Relaxed structures from a DFT study of TiCl4 adsorbed on fluorinated wurtzite ZnO(10-10), with 11.9 F per nm²

They can include metastable forms and reference structures, such as a clean host or a free molecule. Learned potentials proposed many of the starting structures, and made any amorphous part.

A slab (Cl4F32O48TiZn64), relaxed in r2SCAN+rVV10 with the first 72 atoms held:
149
Lattice="12.9027 0 0 0 10.3924 0 0 0 34" pbc="T T F"
F 0.228 5.084 5
F 6.679 5.086 5.002
F 0.231 10.291 5
F 6.679 10.28 5.001
F 3.348 4.795 5.56
F 9.8 4.792 5.567
F 3.35 9.99 5.565
F 9.803 9.985 5.575
Zn 5.143 0.086 6.165
Zn 11.598 0.092 6.163
Zn 5.142 5.278 6.165
Zn 11.596 5.282 6.166
Zn 1.609 5.006 6.352
Zn 8.059 5.004 6.354
Zn 1.609 10.204 6.354
Zn 8.057 10.197 6.355
O 4.894 1.881 6.752
O 11.345 1.885 6.753
O 4.891 7.072 6.755
O 11.343 7.074 6.755
F 1.657 1.815 6.924
F 8.106 1.809 6.923
F 1.655 7.01 6.924
F 8.105 7.008 6.924
Zn 6.365 2.623 7.646
Zn 12.816 2.628 7.646
O 0.067 4.546 7.565
O 6.515 4.541 7.564
Zn 6.362 7.818 7.645
Zn 12.815 7.821 7.645
O 0.065 9.74 7.562
O 6.511 9.736 7.564
Zn 3.394 2.386 7.68
Zn 9.843 2.387 7.68
Zn 3.392 7.582 7.68
Zn 9.842 7.583 7.68
F 2.96 4.326 7.984
F 9.396 4.321 7.989
F 2.952 9.521 7.987
F 9.393 9.515 7.994
Zn 0.012 5.168 9.414
Zn 6.463 5.165 9.413
Zn 0.011 10.362 9.412
Zn 6.462 10.361 9.413
O 0.015 1.943 9.505
O 6.466 1.941 9.506
O 0.015 7.141 9.506
O 6.466 7.138 9.506
O 3.229 1.921 9.574
O 9.68 1.92 9.573
O 3.228 7.118 9.574
O 9.68 7.115 9.574
Zn 3.212 5.186 9.766
Zn 9.664 5.185 9.766
Zn 3.213 10.382 9.767
Zn 9.664 10.382 9.767
Zn 1.595 2.583 10.441
Zn 4.875 2.57 10.447
Zn 8.046 2.583 10.441
Zn 11.327 2.569 10.447
Zn 1.595 7.781 10.441
Zn 4.876 7.765 10.447
Zn 8.047 7.78 10.441
Zn 11.326 7.766 10.447
O 1.552 4.545 10.519
O 4.884 4.542 10.481
O 8.002 4.544 10.52
O 11.336 4.541 10.481
O 1.551 9.742 10.519
O 4.884 9.737 10.481
O 8.002 9.741 10.52
O 11.336 9.738 10.481
Zn 1.594 0.036 12.348
O 8.021 1.898 12.327
O 11.409 1.941 12.316
O 1.567 2 12.32
O 4.875 1.96 12.313
Zn 4.876 5.189 12.34
Zn 11.332 5.215 12.329
O 1.526 7.16 12.312
O 4.878 7.155 12.345
O 8.009 7.164 12.337
Zn 4.93 10.389 12.322
Zn 1.522 5.2 12.381
Zn 8.005 5.198 12.379
O 11.305 7.179 12.374
Zn 8.049 10.308 12.414
Zn 11.35 10.355 12.355
Zn 9.697 2.501 13.006
Zn 3.205 7.828 13.015
Zn 3.24 2.642 13.057
O 9.696 4.456 13.112
O 3.19 4.577 13.212
Zn 9.63 7.801 13.184
O 3.249 9.763 13.162
O 6.431 4.492 13.26
O 0.04 9.703 13.265
O 6.432 9.735 13.305
O 9.751 9.76 13.317
Zn 6.454 2.525 13.407
Zn 0.023 2.672 13.373
O 12.85 4.654 13.448
Zn 0.002 7.743 13.439
Zn 6.457 7.765 13.486
F 2.855 6.997 14.808
F 3.115 1.815 14.857
F 9.969 2.048 14.928
F 9.448 6.663 14.866
Zn 0.107 0.051 15.022
Zn 9.8 4.707 15
Zn 3.6 10.253 15.01
Zn 3.313 5.077 15.104
Zn 6.243 5.058 15.137
F 8.06 8.924 15.122
O 6.343 1.9 15.231
O 0.196 1.997 15.19
Zn 6.546 10.355 15.247
Zn 12.714 5.367 15.312
O 6.397 6.947 15.266
Zn 9.727 10.022 15.321
O 0.012 7.295 15.385
F 8.029 4.109 15.579
F 1.822 9.695 15.679
F 1.565 4.55 15.942
O 4.737 4.412 16.037
O 4.976 9.664 16.053
O 11.447 10.25 16.121
O 11.24 4.458 16.202
Zn 11.43 1.859 16.372
Zn 1.573 2.539 16.431
Zn 8.076 7.372 16.422
Zn 1.7 7.781 16.442
F 8.392 0.525 16.494
Zn 7.841 2.365 16.58
Zn 4.956 2.594 16.561
Zn 5.176 7.855 16.616
Zn 11.772 8.337 16.803
F 9.854 8.252 16.876
F 3.387 7.351 17.236
F 3.189 2.214 17.338
F 9.772 2.759 17.431
F 6.755 7.881 17.744
F 0.531 8.656 17.717
F 6.443 2.631 17.843
Ti 10.721 4.433 18.036
Cl 8.742 5.581 17.994
Cl 12.777 2.63 18.15
Cl 12.078 6.224 18.432
Cl 10.542 3.803 20.152

A slab (Cl4F32O48TiZn64), relaxed in r2SCAN+rVV10 with the first 72 atoms held:
149
Lattice="12.9027 0 0 0 10.3924 0 0 0 34" pbc="T T F"
F 0.228 5.084 5
F 6.679 5.086 5.002
F 0.231 10.291 5
F 6.679 10.28 5.001
F 3.348 4.795 5.56
F 9.8 4.792 5.567
F 3.35 9.99 5.565
F 9.803 9.985 5.575
Zn 5.143 0.086 6.165
Zn 11.598 0.092 6.163
Zn 5.142 5.278 6.165
Zn 11.596 5.282 6.166
Zn 1.609 5.006 6.352
Zn 8.059 5.004 6.354
Zn 1.609 10.204 6.354
Zn 8.057 10.197 6.355
O 4.894 1.881 6.752
O 11.345 1.885 6.753
O 4.891 7.072 6.755
O 11.343 7.074 6.755
F 1.657 1.815 6.924
F 8.106 1.809 6.923
F 1.655 7.01 6.924
F 8.105 7.008 6.924
Zn 6.365 2.623 7.646
Zn 12.816 2.628 7.646
O 0.067 4.546 7.565
O 6.515 4.541 7.564
Zn 6.362 7.818 7.645
Zn 12.815 7.821 7.645
O 0.065 9.74 7.562
O 6.511 9.736 7.564
Zn 3.394 2.386 7.68
Zn 9.843 2.387 7.68
Zn 3.392 7.582 7.68
Zn 9.842 7.583 7.68
F 2.96 4.326 7.984
F 9.396 4.321 7.989
F 2.952 9.521 7.987
F 9.393 9.515 7.994
Zn 0.012 5.168 9.414
Zn 6.463 5.165 9.413
Zn 0.011 10.362 9.412
Zn 6.462 10.361 9.413
O 0.015 1.943 9.505
O 6.466 1.941 9.506
O 0.015 7.141 9.506
O 6.466 7.138 9.506
O 3.229 1.921 9.574
O 9.68 1.92 9.573
O 3.228 7.118 9.574
O 9.68 7.115 9.574
Zn 3.212 5.186 9.766
Zn 9.664 5.185 9.766
Zn 3.213 10.382 9.767
Zn 9.664 10.382 9.767
Zn 1.595 2.583 10.441
Zn 4.875 2.57 10.447
Zn 8.046 2.583 10.441
Zn 11.327 2.569 10.447
Zn 1.595 7.781 10.441
Zn 4.876 7.765 10.447
Zn 8.047 7.78 10.441
Zn 11.326 7.766 10.447
O 1.552 4.545 10.519
O 4.884 4.542 10.481
O 8.002 4.544 10.52
O 11.336 4.541 10.481
O 1.551 9.742 10.519
O 4.884 9.737 10.481
O 8.002 9.741 10.52
O 11.336 9.738 10.481
O 1.627 1.934 12.264
O 4.924 1.958 12.325
O 8.045 1.957 12.324
Zn 4.841 5.17 12.333
Zn 11.319 5.186 12.344
O 1.53 7.142 12.298
O 4.869 7.148 12.339
O 8.024 7.157 12.324
O 11.303 7.155 12.339
Zn 4.909 10.39 12.332
Zn 11.338 10.38 12.343
O 11.352 1.962 12.352
Zn 1.548 5.182 12.368
Zn 8.045 5.178 12.405
Zn 1.547 10.377 12.384
Zn 8.047 10.385 12.399
Zn 3.194 7.794 13.04
Zn 3.25 2.559 13.09
Zn 9.681 2.6 13.12
Zn 9.654 7.83 13.115
O 3.182 4.508 13.215
O 6.416 4.534 13.229
O 3.233 9.731 13.183
Zn 0.07 2.559 13.344
O 9.729 4.539 13.303
O 12.875 4.533 13.348
O 12.872 9.716 13.336
O 6.456 9.762 13.318
O 9.73 9.775 13.327
Zn 6.486 2.576 13.437
Zn 6.456 7.797 13.392
Zn 12.893 7.753 13.389
F 2.867 6.914 14.803
F 3.469 1.755 14.905
F 9.459 6.948 14.893
O 0.623 1.806 14.986
F 9.426 1.857 14.956
Zn 3.284 4.981 15.108
Zn 6.224 5.271 15.054
Zn 3.463 10.121 15.066
Zn 0.029 0.03 15.162
Zn 6.358 0.046 15.199
Zn 9.793 4.942 15.232
Zn 12.827 5.182 15.155
O 0.016 7.149 15.229
O 6.466 7.159 15.228
Zn 9.82 10.321 15.22
O 6.513 1.953 15.285
F 7.95 4.405 15.446
F 8.109 9.451 15.623
F 1.721 9.435 15.716
F 1.575 4.411 15.981
O 4.805 4.547 16.014
O 4.906 9.653 16.095
O 11.404 9.94 16.298
Zn 1.747 2.285 16.378
O 11.319 5.154 16.372
Zn 8.016 7.584 16.424
Zn 1.581 7.556 16.454
Zn 7.934 2.539 16.605
Zn 5.063 2.736 16.555
F 11.435 2.157 16.711
Zn 11.524 7.224 16.691
Zn 5.121 7.848 16.66
F 3.325 7.358 17.241
F 9.754 7.586 17.299
F 3.319 2.447 17.375
F 9.187 3.82 17.402
Ti 11.408 0.587 17.826
Cl 9.003 0.753 17.826
Zn 11.065 3.871 17.769
F 0.197 7.415 17.811
F 6.674 7.649 17.806
F 6.464 2.685 17.861
Cl 0.863 0.775 18.037
Cl 11.456 2.664 19.537
Cl 11.316 9.55 19.492

A slab (Cl4F32O48TiZn64), relaxed in r2SCAN+rVV10 with the first 72 atoms held:
149
Lattice="12.9027 0 0 0 10.3924 0 0 0 34" pbc="T T F"
F 0.228 5.084 5
F 6.679 5.086 5.002
F 0.231 10.291 5
F 6.679 10.28 5.001
F 3.348 4.795 5.56
F 9.8 4.792 5.567
F 3.35 9.99 5.565
F 9.803 9.985 5.575
Zn 5.143 0.086 6.165
Zn 11.598 0.092 6.163
Zn 5.142 5.278 6.165
Zn 11.596 5.282 6.166
Zn 1.609 5.006 6.352
Zn 8.059 5.004 6.354
Zn 1.609 10.204 6.354
Zn 8.057 10.197 6.355
O 4.894 1.881 6.752
O 11.345 1.885 6.753
O 4.891 7.072 6.755
O 11.343 7.074 6.755
F 1.657 1.815 6.924
F 8.106 1.809 6.923
F 1.655 7.01 6.924
F 8.105 7.008 6.924
Zn 6.365 2.623 7.646
Zn 12.816 2.628 7.646
O 0.067 4.546 7.565
O 6.515 4.541 7.564
Zn 6.362 7.818 7.645
Zn 12.815 7.821 7.645
O 0.065 9.74 7.562
O 6.511 9.736 7.564
Zn 3.394 2.386 7.68
Zn 9.843 2.387 7.68
Zn 3.392 7.582 7.68
Zn 9.842 7.583 7.68
F 2.96 4.326 7.984
F 9.396 4.321 7.989
F 2.952 9.521 7.987
F 9.393 9.515 7.994
Zn 0.012 5.168 9.414
Zn 6.463 5.165 9.413
Zn 0.011 10.362 9.412
Zn 6.462 10.361 9.413
O 0.015 1.943 9.505
O 6.466 1.941 9.506
O 0.015 7.141 9.506
O 6.466 7.138 9.506
O 3.229 1.921 9.574
O 9.68 1.92 9.573
O 3.228 7.118 9.574
O 9.68 7.115 9.574
Zn 3.212 5.186 9.766
Zn 9.664 5.185 9.766
Zn 3.213 10.382 9.767
Zn 9.664 10.382 9.767
Zn 1.595 2.583 10.441
Zn 4.875 2.57 10.447
Zn 8.046 2.583 10.441
Zn 11.327 2.569 10.447
Zn 1.595 7.781 10.441
Zn 4.876 7.765 10.447
Zn 8.047 7.78 10.441
Zn 11.326 7.766 10.447
O 1.552 4.545 10.519
O 4.884 4.542 10.481
O 8.002 4.544 10.52
O 11.336 4.541 10.481
O 1.551 9.742 10.519
O 4.884 9.737 10.481
O 8.002 9.741 10.52
O 11.336 9.738 10.481
O 1.545 1.95 12.319
O 8.01 1.934 12.323
O 4.87 1.958 12.335
O 11.379 1.955 12.322
Zn 1.554 5.225 12.341
Zn 4.912 5.217 12.321
O 8.013 7.147 12.343
O 11.334 7.144 12.299
O 1.549 7.185 12.323
O 4.892 7.181 12.329
Zn 4.916 10.376 12.346
Zn 11.356 10.385 12.322
Zn 8.041 5.178 12.396
Zn 11.274 5.177 12.364
Zn 1.56 10.377 12.376
Zn 8.051 10.351 12.396
Zn 3.205 2.626 13.045
Zn 9.687 2.484 13.101
Zn 3.227 7.816 13.061
O 3.226 4.57 13.159
Zn 9.656 7.797 13.152
O 3.236 9.758 13.204
O 9.753 9.758 13.216
O 9.663 4.43 13.28
O 6.446 4.543 13.312
O 12.892 4.512 13.256
Zn 0.015 2.55 13.432
Zn 6.454 2.575 13.385
Zn 12.868 7.764 13.398
O 6.462 9.805 13.384
O 12.883 9.752 13.366
Zn 6.476 7.814 13.461
F 10.27 6.766 14.726
F 2.909 1.819 14.845
F 9.834 1.603 14.86
F 2.968 6.99 14.859
Zn 3.383 5.039 15.035
Zn 0.045 5.182 15.045
F 8.403 8.462 14.961
Zn 12.767 0.121 15.135
Zn 6.16 5.228 15.127
Zn 3.381 10.278 15.078
Zn 6.362 0.065 15.245
Zn 9.78 4.78 15.19
O 0.112 7.12 15.242
O 6.105 7.15 15.233
Zn 9.684 10.018 15.186
O 6.425 2.037 15.253
O 12.89 2.024 15.356
F 1.607 9.619 15.709
F 1.695 4.391 15.793
F 8.023 5.291 15.88
O 4.758 4.476 16.099
O 4.819 9.835 16.121
O 11.432 4.853 16.157
O 11.356 9.64 16.234
Zn 1.537 7.69 16.395
Zn 11.35 6.877 16.49
Zn 7.79 7.299 16.473
Zn 7.841 2.32 16.605
Zn 1.545 2.449 16.583
Zn 4.984 2.68 16.636
Zn 4.956 7.99 16.628
Zn 11.587 3.003 16.731
F 9.457 3.277 16.722
Cl 8.141 0.031 16.971
F 9.589 7.266 17.212
F 3.268 2.12 17.326
F 3.169 7.599 17.333
F 11.045 1.366 17.797
F 0.28 3.233 17.813
F 6.477 7.67 17.816
F 6.472 2.688 17.887
Ti 11.671 10.019 17.97
Cl 12.758 7.655 18.205
Cl 0.85 0.334 18.401
Cl 10.32 9.427 19.578

A slab (F32O48Zn64), relaxed in r2SCAN+rVV10 with the first 72 atoms held:
144
Lattice="12.9027 0 0 0 10.3924 0 0 0 30" pbc="T T F"
F 0.228 5.084 5
F 6.679 5.086 5.002
F 0.231 10.291 5
F 6.679 10.28 5.001
F 3.348 4.795 5.56
F 9.8 4.792 5.567
F 3.35 9.99 5.565
F 9.803 9.985 5.575
Zn 5.143 0.086 6.165
Zn 11.598 0.092 6.163
Zn 5.142 5.278 6.165
Zn 11.596 5.282 6.166
Zn 1.609 5.006 6.352
Zn 8.059 5.004 6.354
Zn 1.609 10.204 6.354
Zn 8.057 10.197 6.355
O 4.894 1.881 6.752
O 11.345 1.885 6.753
O 4.891 7.072 6.755
O 11.343 7.074 6.755
F 1.657 1.815 6.924
F 8.106 1.809 6.923
F 1.655 7.01 6.924
F 8.105 7.008 6.924
Zn 6.365 2.623 7.646
Zn 12.816 2.628 7.646
O 0.067 4.546 7.565
O 6.515 4.541 7.564
Zn 6.362 7.818 7.645
Zn 12.815 7.821 7.645
O 0.065 9.74 7.562
O 6.511 9.736 7.564
Zn 3.394 2.386 7.68
Zn 9.843 2.387 7.68
Zn 3.392 7.582 7.68
Zn 9.842 7.583 7.68
F 2.96 4.326 7.984
F 9.396 4.321 7.989
F 2.952 9.521 7.987
F 9.393 9.515 7.994
Zn 0.012 5.168 9.414
Zn 6.463 5.165 9.413
Zn 0.011 10.362 9.412
Zn 6.462 10.361 9.413
O 0.015 1.943 9.505
O 6.466 1.941 9.506
O 0.015 7.141 9.506
O 6.466 7.138 9.506
O 3.229 1.921 9.574
O 9.68 1.92 9.573
O 3.228 7.118 9.574
O 9.68 7.115 9.574
Zn 3.212 5.186 9.766
Zn 9.664 5.185 9.766
Zn 3.213 10.382 9.767
Zn 9.664 10.382 9.767
Zn 1.595 2.583 10.441
Zn 4.875 2.57 10.447
Zn 8.046 2.583 10.441
Zn 11.327 2.569 10.447
Zn 1.595 7.781 10.441
Zn 4.876 7.765 10.447
Zn 8.047 7.78 10.441
Zn 11.326 7.766 10.447
O 1.552 4.545 10.519
O 4.884 4.542 10.481
O 8.002 4.544 10.52
O 11.336 4.541 10.481
O 1.551 9.742 10.519
O 4.884 9.737 10.481
O 8.002 9.741 10.52
O 11.336 9.738 10.481
O 4.878 1.931 12.317
O 7.995 1.937 12.321
O 1.547 1.971 12.338
O 11.371 1.958 12.327
Zn 4.906 5.207 12.336
O 1.566 7.142 12.302
O 4.934 7.17 12.344
O 11.341 7.167 12.305
Zn 11.361 10.373 12.339
Zn 1.567 0 12.367
Zn 1.529 5.184 12.372
Zn 8.012 5.208 12.38
Zn 11.306 5.202 12.358
O 8.035 7.167 12.357
Zn 4.912 10.345 12.352
Zn 8.012 10.347 12.388
Zn 3.235 2.634 13.004
Zn 9.667 2.583 13.001
Zn 3.237 7.767 13.025
O 9.657 4.513 13.225
O 3.22 4.563 13.201
Zn 9.678 7.824 13.182
O 3.22 9.713 13.185
O 9.715 9.796 13.172
O 6.441 4.53 13.314
O 12.877 4.53 13.34
O 0.019 9.742 13.335
Zn 6.446 2.562 13.391
Zn 12.895 2.573 13.412
Zn 0.004 7.754 13.375
O 6.444 9.755 13.385
Zn 6.509 7.768 13.525
F 3.031 1.716 14.791
F 9.846 1.806 14.826
F 10.351 6.782 14.778
F 3.09 7.019 14.863
F 8.409 8.454 14.967
Zn 9.806 4.907 15.15
Zn 3.34 5.063 15.083
Zn 3.371 10.08 15.068
Zn 9.638 10.085 15.142
Zn 6.324 0.078 15.232
Zn 6.252 5.053 15.198
Zn 12.746 5.256 15.185
O 0.155 7.138 15.216
Zn 12.709 10.281 15.195
O 6.356 2.039 15.254
O 6.286 6.977 15.318
O 0.013 1.866 15.367
F 1.614 4.351 15.839
F 8.065 4.391 15.895
F 1.619 9.676 15.93
O 11.347 4.373 16.058
O 4.725 4.465 16.128
O 11.201 9.613 16.053
O 4.844 9.668 16.072
Zn 1.663 2.359 16.161
Zn 11.227 2.507 16.218
F 8.07 0.228 16.252
Zn 7.821 7.425 16.544
Zn 1.465 7.659 16.55
Zn 11.361 7.75 16.477
Zn 7.876 2.27 16.593
Zn 4.97 2.662 16.648
Zn 4.963 7.834 16.61
F 9.583 7.117 17.177
F 3.137 2.181 17.294
F 9.66 2.299 17.317
F 3.174 7.467 17.34
F 12.849 7.64 17.758
F 6.445 2.455 17.879
F 6.487 7.771 17.853
